Relaxed surfaces of MgRbSbTe4BaSr3 (P4/nmm)

Miller indices refer to the conventional cell with roughly a = 4.8 Å, c = 36.2 Å. A slab's termination, or an adsorbate's site, needn't be the most stable one. Unless it was free, the lattice is the bulk crystal's, which may come from another functional.

A (001) slab (2 Ba, 2 Mg, 2 Rb, 2 Sb, 6 Sr and 8 Te atoms), relaxed in r2SCAN with the first 14 atoms held:
22
Lattice="4.8233 0 0 0 4.8233 0 0 0 48.9388" pbc="T T F"
Sb 2.412 0 12.568
Rb 0 2.412 13.882
Ba 2.412 0 17.351
Te 0 2.412 17.474
Te 2.412 0 20.823
Sr 0 2.412 20.831
Sr 2.412 0 24.163
Te 0 2.412 24.165
Te 2.412 0 27.501
Sr 0 2.412 27.502
Sr 2.412 0 30.838
Te 0 2.412 30.839
Te 2.412 0 34.175
Sr 0 2.412 34.177
Rb 2.412 0 7.864
Sb 0 2.412 9.272
Mg 0 0 10.919
Mg 2.412 2.412 10.919
Sr 2.412 0 37.538
Te 0 2.412 37.498
Te 2.412 0 40.944
Ba 0 2.412 40.91

A (001) slab (2 Ba, 2 Mg, 2 Rb, 2 Sb, 6 Sr and 8 Te atoms), relaxed in r2SCAN:
22
Lattice="4.8233 0 0 0 4.8233 0 0 0 49.0712" pbc="T T F"
Te 0 2.412 7.895
Sr 2.412 0 8.048
Te 2.412 0 11.305
Sr 0 2.412 11.255
Sr 2.412 0 14.628
Te 0 2.412 14.615
Te 2.412 0 17.981
Ba 0 2.412 18.093
Rb 2.412 0 21.572
Sb 0 2.412 22.885
Mg 0 0 24.536
Mg 2.412 2.412 24.536
Sb 2.412 0 26.186
Rb 0 2.412 27.499
Ba 2.412 0 30.979
Te 0 2.412 31.09
Sr 0 2.412 34.443
Te 2.412 0 34.456
Sr 2.412 0 37.816
Te 0 2.412 37.766
Sr 0 2.412 41.023
Te 2.412 0 41.176

A (111) slab (6 Ba, 6 Mg, 6 Rb, 6 Sb, 18 Sr and 24 Te atoms), relaxed in r2SCAN with the first 24 atoms held:
66
Lattice="6.8212 0 0 3.4106 36.6665 0 0 0 25.78" pbc="T T F"
Sb 8.526 34.546 11.038
Sb 1.705 1.169 11.346
Rb 5.116 2.477 11.468
Ba 1.705 5.931 11.791
Te 5.116 6.054 11.802
Te 1.705 9.388 12.114
Sr 5.116 9.396 12.114
Sr 1.705 12.713 12.424
Te 5.116 12.715 12.424
Te 1.705 16.037 12.735
Sr 5.116 16.038 12.735
Mg 3.411 36.032 12.89
Mg 6.821 36.032 12.89
Te 5.116 19.361 13.045
Sr 8.526 19.36 13.045
Sr 5.116 22.684 13.356
Te 8.526 22.682 13.356
Te 5.116 26.009 13.666
Sr 8.526 26.001 13.666
Te 8.526 29.344 13.978
Ba 5.116 29.466 13.989
Rb 8.526 32.92 14.312
Sb 5.116 34.228 14.434
Sb 5.116 0.852 14.742
Rb 1.705 2.709 7.492
Sb 5.116 1.526 7.907
Te 1.705 6.379 8.323
Ba 5.116 6.244 8.384
Te 5.116 9.702 8.741
Sr 1.705 9.675 8.858
Te 1.705 13.014 9.048
Sr 5.116 13.002 9.176
Te 5.116 16.332 9.357
Sr 1.705 16.312 9.487
Mg 7.032 36.618 9.595
Mg 10.021 36.618 9.595
Te 8.526 19.636 9.663
Sr 5.116 19.628 9.798
Te 5.116 22.952 9.972
Sr 8.526 22.917 10.105
Te 8.526 26.224 10.268
Sr 5.116 26.238 10.415
Te 5.116 29.583 10.477
Ba 8.526 29.586 10.559
Rb 5.116 33.204 10.734
Rb 1.705 2.194 15.046
Ba 5.116 5.812 15.221
Te 1.705 5.815 15.303
Sr 1.705 9.159 15.365
Te 5.116 9.173 15.512
Sr 5.116 12.481 15.675
Te 1.705 12.446 15.808
Sr 1.705 15.769 15.982
Te 5.116 15.761 16.117
Mg 7.032 35.446 16.185
Mg 10.021 35.446 16.185
Sr 5.116 19.085 16.293
Te 8.526 19.065 16.423
Sr 8.526 22.395 16.604
Te 5.116 22.383 16.732
Sr 5.116 25.723 16.922
Te 8.526 25.696 17.039
Ba 8.526 29.154 17.396
Te 5.116 29.018 17.457
Sb 8.526 33.872 17.873
Rb 5.116 32.688 18.288

A (110) slab (6 Ba, 6 Mg, 6 Rb, 6 Sb, 18 Sr and 24 Te atoms), relaxed in r2SCAN:
66
Lattice="6.8212 0 0 0 36.5076 0 0 0 26.1317" pbc="T T F"
Mg 0 0 8.398
Rb 1.861 3.04 9.503
Rb 4.96 33.468 9.503
Sb 5.223 1.758 9.623
Ba 5.192 6.571 9.637
Te 1.78 6.652 9.566
Ba 1.629 29.936 9.637
Te 5.041 29.856 9.566
Sb 1.598 34.749 9.623
Te 5.17 9.978 9.667
Te 1.738 13.277 9.671
Te 5.127 16.599 9.671
Te 1.694 19.909 9.671
Te 5.083 23.23 9.671
Te 1.652 26.529 9.667
Sr 1.76 9.962 9.811
Sr 5.148 13.287 9.807
Sr 1.716 16.593 9.807
Sr 5.105 19.915 9.807
Sr 1.673 23.22 9.807
Sr 5.061 26.546 9.811
Mg 3.411 0 11.221
Mg 0 0 11.43
Sb 1.8 1.648 13.066
Rb 5.188 2.97 13.066
Ba 1.764 6.378 13.066
Te 5.174 6.557 13.066
Te 1.754 9.897 13.066
Sr 5.164 9.914 13.066
Sr 1.736 13.246 13.066
Te 5.146 13.255 13.066
Te 1.716 16.585 13.066
Sr 5.126 16.59 13.066
Sr 1.695 19.918 13.066
Te 5.105 19.923 13.066
Te 1.675 23.252 13.066
Sr 5.085 23.262 13.066
Sr 1.657 26.594 13.066
Te 5.068 26.611 13.066
Te 1.647 29.951 13.066
Ba 5.057 30.129 13.066
Rb 1.633 33.537 13.066
Sb 5.021 34.859 13.066
Mg 0 0 14.702
Mg 3.411 0 14.911
Sr 1.76 9.962 16.32
Sr 5.148 13.287 16.325
Sr 1.716 16.593 16.325
Sr 5.105 19.915 16.325
Sr 1.673 23.22 16.325
Sr 5.061 26.546 16.32
Sb 5.223 1.758 16.509
Ba 5.192 6.571 16.495
Te 5.17 9.978 16.464
Te 1.738 13.277 16.46
Te 5.127 16.599 16.461
Te 1.694 19.909 16.461
Te 5.083 23.23 16.46
Te 1.652 26.529 16.464
Ba 1.629 29.936 16.495
Sb 1.598 34.749 16.509
Rb 1.861 3.04 16.629
Te 1.78 6.652 16.566
Te 5.041 29.856 16.566
Rb 4.96 33.468 16.629
Mg 0 0 17.734

A (112) slab (8 Ba, 8 Mg, 8 Rb, 8 Sb, 24 Sr and 32 Te atoms), relaxed in r2SCAN with the first 46 atoms held:
88
Lattice="6.8212 0 0 0 37.1393 0 0 0 31.1775" pbc="T T F"
Ba 1.705 5.386 12.181
Te 5.116 5.507 12.204
Te 1.705 25.835 12.532
Sr 5.116 25.827 12.531
Mg 0 35.887 12.675
Mg 3.411 35.887 12.675
Te 1.705 8.799 12.819
Sr 5.116 8.807 12.82
Te 5.116 29.127 13.147
Ba 1.705 29.248 13.17
Sr 1.705 12.082 13.432
Te 5.116 12.084 13.432
Rb 5.116 32.658 13.807
Te 1.705 15.363 14.045
Sr 5.116 15.364 14.045
Sb 1.705 33.949 14.048
Sb 5.116 0.058 14.655
Sr 1.705 18.643 14.658
Te 5.116 18.644 14.658
Rb 1.705 1.35 14.896
Te 1.705 21.924 15.271
Sr 5.116 21.926 15.271
Ba 5.116 4.759 15.534
Te 1.705 4.881 15.556
Sr 1.705 25.2 15.883
Te 5.116 25.208 15.885
Mg 0 35.26 16.028
Mg 3.411 35.26 16.028
Sr 1.705 8.18 16.173
Te 5.116 8.173 16.171
Te 1.705 28.5 16.5
Ba 5.116 28.621 16.522
Te 1.705 11.457 16.785
Sr 5.116 11.455 16.785
Rb 1.705 32.031 17.159
Sr 1.705 14.737 17.398
Te 5.116 14.737 17.398
Sb 5.116 33.323 17.401
Te 1.705 18.018 18.011
Sr 5.116 18.017 18.011
Sb 1.705 36.571 18.008
Rb 5.116 0.723 18.249
Sr 1.705 21.299 18.624
Te 5.116 21.297 18.624
Ba 1.705 4.133 18.886
Te 5.116 4.254 18.909
Rb 1.705 2.799 7.371
Sb 5.116 1.862 8.081
Ba 5.116 5.86 8.804
Te 1.705 6.168 8.77
Te 5.116 9.394 9.498
Mg 3.632 37.134 9.471
Mg 6.6 37.134 9.471
Sr 1.705 9.379 9.601
Te 1.705 12.699 10.106
Sr 5.116 12.645 10.221
Rb 1.705 33.535 10.195
Sb 5.116 34.871 10.517
Te 5.116 15.976 10.716
Sr 1.705 15.944 10.84
Te 1.705 19.262 11.326
Sb 1.705 0.758 11.362
Sr 5.116 19.226 11.454
Rb 5.116 2.139 11.798
Te 5.116 22.554 11.919
Sr 1.705 22.506 12.072
Te 1.705 24.65 19.174
Sr 5.116 24.624 19.233
Mg 0.207 34.394 19.247
Mg 3.204 34.394 19.247
Sr 5.116 7.575 19.364
Te 1.705 7.521 19.508
Sr 1.705 10.836 19.98
Te 5.116 27.974 20.001
Te 5.116 10.804 20.113
Ba 1.705 28.182 20.081
Sr 5.116 14.096 20.588
Te 1.705 14.074 20.721
Sb 1.705 32.681 20.782
Rb 5.116 31.568 21.12
Sr 1.705 17.366 21.199
Te 5.116 17.319 21.33
Sr 5.116 20.578 21.793
Te 1.705 20.598 21.93
Sr 1.705 23.896 22.355
Te 5.116 23.764 22.51
Ba 5.116 26.973 23.289
Te 1.705 27.051 23.356
